Relaxed structures from a DFT study of C on O's site in Al2O3 (R-3c)

They can include metastable forms, forms that only their symmetry keeps from distorting, and reference structures, such as a clean host or a free molecule. Many lattices were held, and may come from another functional. Learned potentials proposed many of the starting structures, and made any amorphous part.

A supercell with the defect (76 Al, 1 C and 113 O atoms, net moment 2 μB), relaxed in HSE06:
190
Lattice="4.7596 10.9917 -4.3321 7.1393 -9.6178 -4.3321 -11.8989 -1.374 -4.3321" pbc="T T T"
Al 0.002 0.007 -11.066
Al 0 -2.747 -10.594
Al -2.381 1.376 -10.59
Al 2.387 1.373 -10.571
O -3.111 -5.385 -9.753
O -0.926 -4.124 -9.759
O -3.114 -2.862 -9.762
O -0.73 -1.261 -9.754
O -3.306 -0.001 -9.755
O 1.652 -2.86 -9.748
O 4.037 -1.261 -9.736
O 1.457 0.002 -9.741
O 6.224 0.001 -9.744
O -0.73 1.263 -9.747
O 4.038 1.264 -9.733
O -3.111 2.86 -9.748
O 1.654 2.858 -9.739
O -0.924 4.12 -9.747
O -3.106 5.384 -9.742
Al -4.762 -5.496 -8.908
Al -0.001 -5.494 -8.914
Al -2.382 -1.379 -8.924
Al 2.38 -1.374 -8.902
Al 7.146 -1.374 -8.907
Al -0.002 2.748 -8.905
Al 4.765 2.748 -8.9
Al -4.762 2.751 -8.908
Al -2.372 6.865 -8.893
Al -4.757 -8.24 -8.415
Al -2.386 -4.132 -8.438
Al 2.381 -4.123 -8.425
Al -4.758 0.004 -8.429
Al -0.006 0.001 -8.428
Al 4.759 -0.001 -8.414
Al 9.523 0.001 -8.428
Al -2.382 4.122 -8.425
Al 2.381 4.112 -8.421
Al -4.753 8.26 -8.375
O -3.833 -9.604 -7.561
O -6.412 -8.354 -7.579
O -1.64 -8.35 -7.573
O -4.031 -6.758 -7.58
O 0.733 -6.758 -7.582
O -6.216 -5.5 -7.582
O -1.46 -5.503 -7.591
O 3.304 -5.497 -7.581
O -4.034 -4.239 -7.588
O 0.721 -4.239 -7.598
O 5.489 -4.235 -7.58
O -6.406 -2.635 -7.58
O -1.666 -2.646 -7.617
O 3.109 -2.637 -7.583
O 7.868 -2.636 -7.587
O -3.845 -1.378 -7.59
O 0.921 -1.374 -7.596
O 5.683 -1.375 -7.577
O 10.445 -1.372 -7.589
O -6.396 -0.102 -7.576
O -1.665 -0.108 -7.602
O 3.106 -0.115 -7.573
O 7.869 -0.111 -7.586
O -4.031 1.49 -7.586
O 0.726 1.482 -7.578
O 5.489 1.484 -7.576
O 10.251 1.488 -7.583
O -1.458 2.749 -7.584
O 3.302 2.743 -7.575
O 8.063 2.748 -7.583
O -6.216 2.752 -7.583
O -4.031 4.012 -7.582
O 0.728 4.005 -7.579
O 5.488 4.003 -7.582
O -6.41 5.608 -7.58
O -1.652 5.605 -7.578
O 3.103 5.599 -7.584
O -3.828 6.876 -7.564
O 0.909 6.86 -7.586
O -6.41 8.135 -7.567
O -1.643 8.132 -7.571
O -4.013 9.739 -7.545
Al -0.015 -2.747 -6.788
Al -7.144 -6.868 -6.738
Al -2.381 -6.87 -6.737
Al 2.383 -6.87 -6.736
Al -4.763 -2.759 -6.742
Al 4.757 -2.749 -6.736
Al 9.52 -2.746 -6.749
Al -7.138 1.382 -6.739
Al -2.384 1.374 -6.748
Al 2.378 1.37 -6.733
Al 7.14 1.373 -6.741
Al -4.759 5.496 -6.738
Al -0.003 5.491 -6.737
Al 4.759 5.491 -6.743
Al -2.364 9.621 -6.725
Al 2.392 -9.62 -6.256
Al -4.767 -5.501 -6.262
Al 0 -5.508 -6.269
Al 4.758 -5.494 -6.256
Al -2.411 -1.379 -6.29
Al 2.372 -1.386 -6.254
Al 7.134 -1.375 -6.261
Al -9.517 2.748 -6.26
Al 0.001 2.749 -6.261
Al 4.757 2.743 -6.254
Al -4.757 2.75 -6.259
Al 2.379 6.866 -6.264
Al 7.138 6.877 -6.259
Al -7.11 -1.348 -6.25
Al -2.378 6.871 -6.248
O 1.445 -2.78 -5.46
O -0.773 -1.505 -5.501
O 4.045 -9.729 -5.418
O 1.657 -8.134 -5.414
O 6.416 -8.121 -5.402
O -0.923 -6.873 -5.415
O 3.84 -6.869 -5.415
O -3.118 -5.619 -5.419
O 1.65 -5.612 -5.42
O 6.41 -5.607 -5.416
O -5.491 -4.013 -5.416
O -0.761 -4.033 -5.443
O 4.028 -4.01 -5.414
O -3.316 -2.757 -5.429
O -8.027 -2.729 -5.388
O 6.214 -2.748 -5.416
O -5.477 -1.482 -5.41
O 4.024 -1.488 -5.407
O -7.852 0.124 -5.401
O -3.11 0.113 -5.424
O 1.635 0.098 -5.409
O 6.409 0.112 -5.416
O -10.437 1.38 -5.407
O -5.674 1.38 -5.412
O -0.932 1.375 -5.428
O 3.831 1.368 -5.41
O -7.864 2.639 -5.419
O -3.107 2.637 -5.416
O 1.646 2.627 -5.411
O 6.41 2.637 -5.416
O -5.486 4.234 -5.418
O -0.729 4.232 -5.414
O 4.03 4.232 -5.416
O -3.301 5.495 -5.412
O 1.457 5.492 -5.417
O 6.216 5.497 -5.418
O -0.727 6.756 -5.412
O 4.035 6.761 -5.423
O 1.661 8.357 -5.419
O 6.444 8.351 -5.371
O 3.858 9.625 -5.421
O -10.209 -1.455 -5.329
Al 4.758 -8.241 -4.568
Al -2.414 -4.139 -4.58
Al 2.373 -4.119 -4.571
Al -4.752 0.004 -4.569
Al -0.061 -0.03 -4.636
Al 4.761 0 -4.566
Al -2.379 4.122 -4.572
Al 2.38 4.115 -4.574
Al 4.773 8.245 -4.577
Al -9.497 0.027 -4.54
Al -0.07 -2.819 -4.181
Al 2.379 -6.868 -4.091
Al -4.759 -2.744 -4.09
Al 4.759 -2.75 -4.089
Al -7.125 1.377 -4.09
Al -2.38 1.378 -4.095
Al 2.371 1.358 -4.079
Al 0.001 5.495 -4.092
Al 4.759 5.498 -4.096
O 0.917 -4.143 -3.269
O -1.688 -2.883 -3.273
O -1.447 -0.006 -3.264
O 3.107 5.384 -3.255
O 3.108 -5.386 -3.249
O 3.126 -2.866 -3.229
O -4.021 -1.261 -3.249
C 0.777 -1.348 -3.248
O -6.206 0.002 -3.244
O 3.339 0.023 -3.225
O -4.023 1.263 -3.248
O 0.731 1.253 -3.233
O -1.648 2.857 -3.249
O 3.107 2.858 -3.248
O 0.923 4.12 -3.25
Al -2.358 -1.376 -2.418
Al 0.001 2.755 -2.404
Al 2.476 -1.347 -2.317
Al 0.056 0.04 -1.862

A supercell with the defect (76 Al, 1 C and 113 O atoms), relaxed in HSE06:
190
Lattice="4.7596 10.9917 -4.3321 7.1393 -9.6178 -4.3321 -11.8989 -1.374 -4.3321" pbc="T T T"
Al 0.007 0.004 -11.071
Al 0.005 -2.744 -10.604
Al -2.38 1.372 -10.591
Al 2.387 1.371 -10.571
O -3.111 -5.377 -9.754
O -0.927 -4.117 -9.769
O -3.112 -2.857 -9.771
O -0.729 -1.263 -9.759
O -3.306 -0.005 -9.758
O 1.65 -2.856 -9.748
O 4.034 -1.258 -9.725
O 1.459 -0.001 -9.737
O 6.226 0.002 -9.744
O -0.729 1.259 -9.748
O 4.035 1.261 -9.726
O -3.107 2.851 -9.746
O 1.654 2.856 -9.736
O -0.919 4.115 -9.747
O -3.101 5.371 -9.738
Al -4.758 -5.493 -8.905
Al -0.004 -5.489 -8.916
Al -2.383 -1.379 -8.923
Al 2.375 -1.376 -8.893
Al 7.147 -1.37 -8.911
Al -4.76 2.742 -8.904
Al -0.001 2.745 -8.903
Al 4.766 2.746 -8.899
Al -2.371 6.858 -8.891
Al -4.751 -8.24 -8.415
Al -2.388 -4.129 -8.442
Al 2.374 -4.12 -8.425
Al -4.766 -0.003 -8.426
Al -0.007 -0.004 -8.424
Al 4.751 -0.003 -8.407
Al 9.499 0.005 -8.426
Al -2.381 4.118 -8.423
Al 2.38 4.117 -8.423
Al -4.747 8.265 -8.384
O -3.83 -9.605 -7.559
O -6.405 -8.362 -7.578
O -1.638 -8.351 -7.57
O -4.028 -6.757 -7.578
O 0.729 -6.756 -7.582
O -6.208 -5.506 -7.581
O -1.462 -5.501 -7.594
O 3.295 -5.489 -7.58
O -4.033 -4.236 -7.589
O 0.715 -4.236 -7.599
O 5.487 -4.221 -7.586
O -6.411 -2.64 -7.579
O -1.669 -2.646 -7.618
O 3.104 -2.634 -7.581
O 7.871 -2.627 -7.593
O -3.85 -1.382 -7.593
O 0.915 -1.375 -7.584
O 5.679 -1.373 -7.576
O 10.45 -1.357 -7.618
O -6.411 -0.108 -7.579
O -1.668 -0.11 -7.605
O 7.861 -0.109 -7.586
O -4.037 1.487 -7.589
O 0.727 1.469 -7.562
O 5.483 1.477 -7.569
O 10.263 1.474 -7.601
O -6.22 2.749 -7.582
O -1.459 2.746 -7.584
O 3.301 2.746 -7.575
O 8.068 2.737 -7.583
O -4.032 4.011 -7.581
O 0.728 4.002 -7.579
O 5.491 3.99 -7.58
O -6.409 5.61 -7.583
O -1.649 5.603 -7.577
O 3.107 5.598 -7.585
O -3.826 6.877 -7.563
O 0.918 6.866 -7.583
O -6.407 8.137 -7.58
O -1.643 8.132 -7.568
O 3.09 -0.112 -7.548
O -4.012 9.738 -7.544
Al -0.026 -2.746 -6.777
Al 9.523 -2.738 -6.757
Al -7.134 -6.877 -6.736
Al -2.378 -6.869 -6.738
Al 2.376 -6.867 -6.735
Al -4.767 -2.758 -6.74
Al 4.752 -2.746 -6.737
Al -7.143 1.379 -6.738
Al -2.39 1.371 -6.749
Al 2.38 1.388 -6.732
Al 7.136 1.373 -6.736
Al -4.758 5.498 -6.74
Al 0.003 5.492 -6.74
Al 4.761 5.475 -6.743
Al -2.365 9.622 -6.722
Al 2.396 -9.621 -6.26
Al -4.762 -5.502 -6.26
Al 0.002 -5.508 -6.271
Al 4.751 -5.491 -6.261
Al -2.414 -1.377 -6.287
Al 7.13 -1.374 -6.261
Al -0.009 2.744 -6.255
Al 4.754 2.734 -6.25
Al -9.515 2.755 -6.258
Al -4.766 2.753 -6.26
Al 7.145 6.848 -6.26
Al 2.389 6.871 -6.268
Al -7.128 -1.358 -6.248
Al 2.359 -1.392 -6.236
Al -2.378 6.876 -6.248
O 1.453 -2.798 -5.454
O -0.782 -1.507 -5.49
O 4.059 -9.737 -5.414
O 1.658 -8.143 -5.41
O 6.419 -8.105 -5.404
O -0.921 -6.875 -5.415
O 3.841 -6.875 -5.418
O -3.114 -5.615 -5.417
O 1.653 -5.621 -5.422
O 6.408 -5.594 -5.417
O -5.49 -4.017 -5.413
O -0.75 -4.037 -5.441
O 4.033 -4.015 -5.417
O -3.318 -2.756 -5.428
O -8.03 -2.745 -5.388
O 6.215 -2.748 -5.415
O -5.487 -1.486 -5.412
O 4.019 -1.495 -5.404
O -7.855 0.124 -5.402
O -3.13 0.119 -5.439
O 6.401 0.109 -5.413
O -10.434 1.397 -5.395
O -5.681 1.379 -5.415
O -0.95 1.384 -5.427
O 3.809 1.355 -5.408
O -7.865 2.642 -5.419
O 1.643 2.615 -5.416
O 6.405 2.63 -5.413
O -3.119 2.65 -5.416
O -5.49 4.238 -5.419
O -0.728 4.237 -5.416
O 4.028 4.225 -5.416
O -3.303 5.502 -5.413
O 1.462 5.495 -5.422
O 6.218 5.482 -5.414
O -0.722 6.763 -5.416
O 4.043 6.758 -5.428
O 6.457 8.33 -5.374
O 1.681 8.37 -5.42
O -10.201 -1.451 -5.34
O 1.592 0.024 -5.289
Al 4.771 -8.241 -4.576
Al -2.401 -4.129 -4.582
Al 2.39 -4.139 -4.567
Al -4.761 0.001 -4.574
Al -0.146 -0.026 -4.566
Al 4.749 -0.009 -4.561
Al -2.381 4.137 -4.573
Al 2.378 4.114 -4.573
Al 4.785 8.25 -4.598
Al -9.498 0.028 -4.543
Al -0.01 -2.845 -4.168
Al 2.383 -6.883 -4.091
Al 4.768 -2.759 -4.089
Al -4.759 -2.744 -4.089
Al -7.128 1.378 -4.089
Al -2.418 1.414 -4.101
Al 2.348 1.353 -4.06
Al 0 5.507 -4.097
Al 4.762 5.499 -4.095
O 0.934 -4.187 -3.269
O -1.663 -2.879 -3.281
O -4.022 -1.26 -3.251
O -1.528 0.058 -3.274
O -4.047 1.272 -3.25
O -1.663 2.885 -3.251
O 0.925 4.146 -3.25
O 3.111 5.389 -3.257
O 3.121 -5.409 -3.249
O 3.152 -2.905 -3.229
C 0.761 -1.322 -3.248
O -6.211 0 -3.244
O 3.319 0.001 -3.217
O 0.714 1.351 -3.227
O 3.103 2.859 -3.247
Al -2.34 -1.358 -2.439
Al -0.011 2.803 -2.401
Al 2.466 -1.416 -2.328
Al 0.1 0.115 -1.933
O -0.807 -1.371 -1.222
